Relaxed structures: Pm-3m TiIr3(110) on C2/m SrBi2O4(100)

4 cells of TiIr3(110) on 3 of SrBi2O4(100), with [001] along [011]; the film is strained by −2.2% and −3.8% in the plane and +1.9% along its normal. The learned potential PET-MAD placed the film on the substrate, for up to three pairs of terminations. DFT then relaxed up to 6 Å on each side of the interface, with the rest of the substrate held and the rest of the film rigid, and the same atoms of each slab alone.

The interface (24 Bi, 60 Ir, 48 O, 12 Sr and 20 Ti atoms), relaxed in r2SCAN+rVV10:
164
Lattice="4.3374 6.0357 0 -8.6748 6.0357 0 0 0 44.8" pbc="T T F"
Bi -2.168 3.102 6.959
Bi 2.169 3.102 6.959
Bi -2.168 9.137 6.959
O -4.334 3.734 7.256
O 0.003 3.734 7.256
O -6.504 5.21 7.303
O -2.167 5.21 7.303
O 2.171 5.21 7.303
O -4.334 9.77 7.256
Bi -4.338 5.894 7.384
Bi -0.001 5.894 7.384
Bi -4.338 11.93 7.384
O -2.166 2.382 8.853
O -6.504 8.418 8.853
O -2.166 8.418 8.853
O -4.337 5.843 9.397
O 0.001 5.843 9.397
O -4.337 11.879 9.397
Sr -4.336 3.428 10.017
Sr 0.001 3.428 10.017
Sr -4.336 9.464 10.017
Sr -6.505 6.593 10.539
Sr -2.167 6.593 10.539
Sr 2.17 6.593 10.539
O -2.169 4.189 11.167
O 2.169 4.189 11.167
O -2.169 10.224 11.167
O 0 1.597 11.707
O -4.337 7.633 11.707
O 0 7.633 11.707
Bi -2.169 4.112 13.182
Bi 2.169 4.112 13.182
Bi -2.169 10.148 13.182
O -4.337 4.797 13.328
O 0 4.797 13.328
O -6.506 6.28 13.334
O -2.169 6.28 13.334
O 2.169 6.28 13.334
O -4.337 10.832 13.328
Bi 0 0.891 13.621
Bi -4.337 6.927 13.621
Bi 0 6.927 13.621
Bi -4.337 3.786 16.509
Bi 0 3.786 16.509
Bi -4.337 9.822 16.509
O -2.169 4.433 16.796
O 2.169 4.433 16.796
O -4.337 5.916 16.802
O 0 5.916 16.802
O -2.169 10.468 16.796
O -4.337 11.951 16.802
Bi -6.506 6.6 16.949
Bi -2.169 6.6 16.949
Bi 2.169 6.6 16.949
O -4.337 3.08 18.424
O 0 3.08 18.424
O -4.337 9.115 18.424
O -6.517 6.517 18.954
O -2.113 6.552 18.972
O 2.106 6.58 18.969
Sr 2.076 4.136 19.535
Sr -2.162 10.15 19.515
Sr -2.037 4.142 19.671
Sr -4.337 7.202 20.005
Sr -0.048 1.201 20.089
Sr 0.039 7.415 20.25
O -4.494 10.89 20.49
O -4.189 4.748 20.595
O -0.088 5.093 21.11
O -6.533 8.391 21.193
O -2.116 8.505 21.434
O -2.187 2.35 21.551
O -6.503 5.404 22.157
Bi -4.125 10.56 22.449
O -4.397 6.795 22.523
O 0.022 0.674 22.647
Bi -4.507 4.582 22.586
Bi -6.52 7.434 22.961
Bi 0.046 4.989 23.222
Bi -2.526 7.677 23.335
Bi -1.649 1.791 23.534
O -2.218 5.274 23.67
O -0.332 7.33 23.692
O 2.928 4.764 24.181
Ir -0.268 3.209 25.482
Ti -2.464 4.75 25.519
Ir 1.787 5.994 25.485
Ti -0.301 7.628 25.579
Ir -2.547 9.201 25.616
Ir -4.742 6.133 25.661
Ti -4.719 10.587 25.712
Ti -6.892 7.672 25.82
Ir -2.533 2.351 26.837
Ir -0.393 0.88 26.893
Ir -4.695 3.897 26.901
Ir -2.541 6.912 26.902
Ir 1.765 3.881 27.042
Ir -6.864 5.353 26.969
Ir -0.355 5.405 26.953
Ir -4.697 8.382 26.959
Ir -2.519 4.614 28.297
Ir -0.348 7.663 28.319
Ir -4.71 10.686 28.346
Ti -0.387 3.111 28.375
Ti -4.685 6.128 28.394
Ti 1.805 6.169 28.368
Ir -6.893 7.637 28.351
Ti -2.531 9.156 28.419
Ir -0.366 0.858 29.734
Ir -2.535 2.372 29.718
Ir -4.697 3.881 29.714
Ir 1.805 3.876 29.742
Ir -6.867 5.382 29.744
Ir -0.364 5.389 29.713
Ir -2.528 6.892 29.719
Ir -4.701 8.4 29.735
Ir -0.363 3.123 31.112
Ti -2.531 4.631 31.112
Ir -4.7 6.141 31.112
Ir 1.806 6.141 31.112
Ti -6.869 7.649 31.112
Ti -0.363 7.649 31.112
Ir -2.531 9.158 31.112
Ti -4.7 10.666 31.112
Ir -0.363 0.859 32.496
Ir -2.531 2.366 32.497
Ir -4.7 3.877 32.496
Ir 1.806 3.877 32.496
Ir -6.868 5.384 32.497
Ir -0.362 5.384 32.497
Ir -2.531 6.895 32.496
Ir -4.7 8.402 32.497
Ti -0.364 3.123 33.868
Ir -2.531 4.631 33.863
Ti -4.701 6.14 33.868
Ti 1.805 6.141 33.868
Ir -6.868 7.649 33.863
Ir -0.362 7.649 33.863
Ti -2.532 9.158 33.868
Ir -4.699 10.666 33.863
Ir -0.361 0.859 35.245
Ir -2.534 2.366 35.247
Ir -4.699 3.877 35.245
Ir 1.807 3.877 35.245
Ir -6.871 5.383 35.247
Ir -0.365 5.383 35.247
Ir -2.53 6.895 35.245
Ir -4.702 8.401 35.247
Ir -0.361 3.122 36.649
Ti -2.53 4.633 36.617
Ir -4.699 6.14 36.649
Ir 1.807 6.14 36.649
Ti -6.867 7.651 36.617
Ti -0.361 7.651 36.617
Ir -2.53 9.158 36.649
Ti -4.698 10.669 36.617
Ir -0.341 0.833 37.911
Ir -2.549 2.391 37.912
Ir -4.678 3.851 37.911
Ir 1.828 3.851 37.911
Ir -6.886 5.409 37.912
Ir -0.38 5.409 37.912
Ir -2.509 6.869 37.911
Ir -4.718 8.427 37.912

The strained slab of Pm-3m TiIr3(110) alone (60 Ir and 20 Ti atoms), relaxed in r2SCAN+rVV10:
80
Lattice="4.3374 6.0357 0 -8.6748 6.0357 0 0 0 25.6" pbc="T T F"
Ir -0.402 3.132 6.675
Ti -2.571 4.641 6.745
Ir -4.739 6.15 6.675
Ir 1.767 6.15 6.675
Ti -6.908 7.659 6.745
Ti -0.402 7.659 6.745
Ir -2.571 9.168 6.675
Ti -4.739 10.677 6.745
Ir -0.415 0.881 7.927
Ir -2.558 2.365 7.927
Ir -4.752 3.899 7.927
Ir 1.754 3.899 7.927
Ir -6.895 5.383 7.927
Ir -0.389 5.383 7.927
Ir -2.584 6.916 7.927
Ir -4.727 8.401 7.927
Ir -2.571 4.641 9.315
Ir -6.908 7.659 9.315
Ir -0.402 7.659 9.315
Ir -4.739 10.676 9.315
Ti -0.402 3.132 9.409
Ti -4.739 6.15 9.409
Ti 1.767 6.15 9.409
Ti -2.571 9.167 9.409
Ir -0.402 0.866 10.745
Ir -2.57 2.379 10.744
Ir -4.739 3.884 10.745
Ir 1.767 3.884 10.745
Ir -6.908 5.397 10.744
Ir -0.402 5.397 10.744
Ir -2.571 6.902 10.745
Ir -4.739 8.415 10.744
Ir -0.402 3.132 12.128
Ti -2.571 4.64 12.129
Ir -4.739 6.15 12.128
Ir 1.767 6.15 12.128
Ti -6.908 7.658 12.129
Ti -0.402 7.658 12.129
Ir -2.57 9.168 12.128
Ti -4.739 10.676 12.129
Ir -0.402 0.868 13.512
Ir -2.57 2.376 13.513
Ir -4.739 3.886 13.512
Ir 1.767 3.886 13.512
Ir -6.907 5.394 13.513
Ir -0.401 5.394 13.513
Ir -2.57 6.904 13.512
Ir -4.739 8.412 13.513
Ti -0.403 3.132 14.885
Ir -2.57 4.64 14.879
Ti -4.74 6.15 14.885
Ti 1.766 6.15 14.885
Ir -6.907 7.658 14.879
Ir -0.401 7.658 14.879
Ti -2.571 9.168 14.885
Ir -4.738 10.676 14.879
Ir -0.4 0.869 16.262
Ir -2.573 2.375 16.263
Ir -4.738 3.886 16.262
Ir 1.768 3.886 16.262
Ir -6.91 5.393 16.263
Ir -0.404 5.393 16.263
Ir -2.569 6.904 16.262
Ir -4.741 8.411 16.263
Ti -2.569 4.643 17.633
Ti -6.906 7.661 17.633
Ti -0.4 7.661 17.633
Ti -4.737 10.678 17.633
Ir -0.4 3.132 17.665
Ir -4.738 6.149 17.665
Ir 1.768 6.15 17.665
Ir -2.569 9.167 17.665
Ir -0.38 0.842 18.927
Ir -2.588 2.401 18.928
Ir -4.717 3.86 18.927
Ir 1.789 3.86 18.927
Ir -6.925 5.418 18.928
Ir -0.419 5.418 18.928
Ir -2.548 6.878 18.927
Ir -4.757 8.436 18.928

The interface (24 Bi, 60 Ir, 48 O, 12 Sr and 20 Ti atoms), relaxed in r2SCAN+rVV10:
164
Lattice="4.3374 6.0357 0 -8.6748 6.0357 0 0 0 44.8" pbc="T T F"
Bi -2.168 3.102 7.001
Bi 2.169 3.102 7.001
Bi -2.168 9.137 7.001
O -4.334 3.734 7.299
O 0.003 3.734 7.299
O -6.504 5.21 7.346
O -2.167 5.21 7.346
O 2.171 5.21 7.346
O -4.334 9.77 7.299
Bi -4.338 5.894 7.427
Bi -0.001 5.894 7.427
Bi -4.338 11.93 7.427
O -2.166 2.382 8.896
O -6.504 8.418 8.896
O -2.166 8.418 8.896
O -4.337 5.843 9.44
O 0.001 5.843 9.44
O -4.337 11.879 9.44
Sr -4.336 3.428 10.06
Sr 0.001 3.428 10.06
Sr -4.336 9.464 10.06
Sr -6.505 6.593 10.581
Sr -2.167 6.593 10.581
Sr 2.17 6.593 10.581
O -2.169 4.189 11.21
O 2.169 4.189 11.21
O -2.169 10.224 11.21
O 0 1.597 11.749
O -4.337 7.633 11.749
O 0 7.633 11.749
Bi -2.169 4.112 13.224
Bi 2.169 4.112 13.224
Bi -2.169 10.148 13.224
O -4.337 4.797 13.371
O 0 4.797 13.371
O -6.506 6.28 13.377
O -2.169 6.28 13.377
O 2.169 6.28 13.377
O -4.337 10.832 13.371
Bi 0 0.891 13.664
Bi -4.337 6.927 13.664
Bi 0 6.927 13.664
Bi -4.337 3.786 16.552
Bi 0 3.786 16.552
Bi -4.337 9.822 16.552
O -2.169 4.433 16.839
O 2.169 4.433 16.839
O -4.337 5.916 16.845
O 0 5.916 16.845
O -2.169 10.468 16.839
O -4.337 11.951 16.845
Bi -6.506 6.6 16.991
Bi -2.169 6.6 16.991
Bi 2.169 6.6 16.991
O -4.337 3.08 18.466
O 0 3.08 18.466
O -4.337 9.115 18.466
O -2.196 6.463 18.984
O -6.48 6.577 19.014
O 2.159 6.565 19.005
Sr -2.224 4.066 19.631
Sr 2.157 4.178 19.653
Sr -2.124 10.195 19.696
Sr -0.014 1.208 20.057
Sr -0.093 7.199 20.082
Sr -4.289 7.285 20.161
O -0.165 4.822 20.735
O -4.181 11.002 20.787
O -4.302 4.947 21.031
O -2.233 8.262 21.213
O -1.809 2.362 21.389
O -6.015 8.728 21.529
O 2.115 5.418 22.283
O 0.052 7.029 22.609
Bi -4.704 10.327 22.649
Bi 0.006 4.808 22.775
Bi -4.142 4.733 23.102
Bi 2.187 7.414 23.124
Bi -6.585 7.426 23.22
Bi -1.899 7.922 23.242
O -2.063 5.676 23.436
O -0.119 0.367 23.546
O -4.402 6.921 23.492
O -6.348 4.739 23.562
Ir -6.478 4.541 25.535
Ir -4.271 7.462 25.532
Ir -6.506 9.006 25.497
Ir -0.039 0.088 25.551
Ir -4.294 3.093 25.602
Ir 0.12 4.467 25.648
Ir -2.077 5.944 25.573
Ir -2.164 1.541 25.718
Ir -4.308 9.811 26.811
Ir -6.486 6.776 26.892
Ir 0.017 6.789 26.925
Ti -2.16 8.292 26.917
Ti 0.058 2.239 27.004
Ir -2.118 3.779 26.98
Ti -4.312 5.3 26.975
Ti 2.233 5.28 26.976
Ir -2.136 1.502 28.34
Ir -4.313 3.02 28.307
Ir -6.491 4.517 28.297
Ir 0.039 4.537 28.315
Ir -8.638 6.017 28.301
Ir -2.145 6.056 28.301
Ir -4.305 7.572 28.274
Ir -6.463 9.058 28.317
Ir 0.043 2.256 29.702
Ti -2.139 3.782 29.716
Ir -4.322 5.296 29.685
Ir 2.212 5.279 29.706
Ti -6.474 6.791 29.685
Ti 0.027 6.791 29.722
Ir -2.147 8.305 29.692
Ti -4.305 9.809 29.712
Ir -2.138 1.511 31.081
Ir -4.308 3.021 31.08
Ir -6.476 4.529 31.081
Ir 0.03 4.529 31.081
Ir -8.645 6.039 31.08
Ir -2.139 6.039 31.08
Ir -4.307 7.546 31.081
Ir -6.476 9.057 31.08
Ti 0.03 2.266 32.465
Ir -2.139 3.776 32.465
Ti -4.308 5.284 32.465
Ti 2.198 5.284 32.465
Ir -6.476 6.794 32.465
Ir 0.03 6.794 32.465
Ti -2.139 8.302 32.465
Ir -4.308 9.812 32.465
Ir -2.135 1.508 33.839
Ir -4.311 3.024 33.837
Ir -6.473 4.525 33.839
Ir 0.033 4.525 33.839
Ir -8.648 6.042 33.837
Ir -2.142 6.042 33.837
Ir -4.304 7.543 33.839
Ir -6.48 9.06 33.837
Ti -2.14 3.776 35.214
Ti -6.477 6.794 35.214
Ti 0.029 6.794 35.214
Ti -4.309 9.812 35.214
Ir 0.031 2.266 35.253
Ir -4.307 5.283 35.253
Ir 2.199 5.283 35.253
Ir -2.138 8.301 35.253
Ir -2.147 1.519 36.636
Ir -4.301 3.01 36.635
Ir -6.485 4.537 36.636
Ir 0.021 4.537 36.636
Ir -8.638 6.028 36.635
Ir -2.132 6.028 36.635
Ir -4.316 7.555 36.636
Ir -6.47 9.045 36.635
Ti 0.028 2.266 37.83
Ti -4.31 5.284 37.83
Ti 2.196 5.284 37.83
Ti -2.141 8.302 37.83
Ir -2.139 3.774 37.918
Ir -6.477 6.792 37.918
Ir 0.03 6.792 37.918
Ir -4.308 9.81 37.918

The strained slab of Pm-3m TiIr3(110) alone (60 Ir and 20 Ti atoms), relaxed in r2SCAN+rVV10:
80
Lattice="4.3374 6.0357 0 -8.6748 6.0357 0 0 0 25.6" pbc="T T F"
Ir -0.017 0.131 6.655
Ir -2.135 1.58 6.655
Ir -4.355 3.149 6.655
Ir 2.151 3.149 6.655
Ir -6.473 4.598 6.655
Ir 0.033 4.598 6.655
Ir -2.186 6.167 6.655
Ir -4.304 7.616 6.655
Ti 0.008 2.365 7.968
Ir -2.161 3.874 7.957
Ti -4.33 5.383 7.968
Ti 2.176 5.383 7.968
Ir -6.498 6.891 7.957
Ir 0.008 6.892 7.957
Ti -2.161 8.4 7.968
Ir -4.33 9.909 7.957
Ir 0.009 0.098 9.324
Ir -2.162 1.614 9.324
Ir -4.328 3.115 9.324
Ir 2.178 3.115 9.324
Ir -6.5 4.632 9.324
Ir 0.006 4.632 9.324
Ir -2.159 6.133 9.324
Ir -4.331 7.65 9.324
Ir 0.008 2.365 10.717
Ti -2.161 3.873 10.744
Ir -4.33 5.383 10.717
Ir 2.176 5.383 10.717
Ti -6.498 6.891 10.744
Ti 0.008 6.891 10.744
Ir -2.161 8.4 10.717
Ti -4.33 9.909 10.744
Ir 0.008 0.102 12.089
Ir -2.161 1.609 12.09
Ir -4.33 3.12 12.089
Ir 2.176 3.12 12.089
Ir -6.498 4.627 12.09
Ir 0.008 4.627 12.09
Ir -2.161 6.138 12.089
Ir -4.329 7.645 12.09
Ti 0.007 2.365 13.474
Ir -2.161 3.875 13.474
Ti -4.33 5.383 13.474
Ti 2.176 5.383 13.474
Ir -6.499 6.893 13.474
Ir 0.008 6.893 13.474
Ti -2.161 8.4 13.474
Ir -4.33 9.91 13.474
Ir 0.004 0.105 14.847
Ir -2.158 1.606 14.848
Ir -4.333 3.123 14.847
Ir 2.173 3.123 14.847
Ir -6.495 4.624 14.848
Ir 0.011 4.624 14.848
Ir -2.164 6.141 14.847
Ir -4.327 7.642 14.848
Ti -2.162 3.875 16.223
Ti -6.5 6.893 16.223
Ti 0.006 6.893 16.223
Ti -4.331 9.911 16.223
Ir 0.008 2.364 16.262
Ir -4.329 5.382 16.262
Ir 2.177 5.382 16.262
Ir -2.16 8.4 16.262
Ir 0.014 0.091 17.645
Ir -2.17 1.618 17.645
Ir -4.323 3.108 17.645
Ir 2.183 3.108 17.645
Ir -6.507 4.635 17.645
Ir -0.001 4.635 17.645
Ir -2.155 6.126 17.645
Ir -4.338 7.653 17.645
Ti 0.005 2.365 18.839
Ti -4.332 5.383 18.839
Ti 2.174 5.383 18.839
Ti -2.163 8.401 18.839
Ir -2.161 3.873 18.927
Ir -6.499 6.891 18.927
Ir 0.007 6.891 18.927
Ir -4.33 9.908 18.927
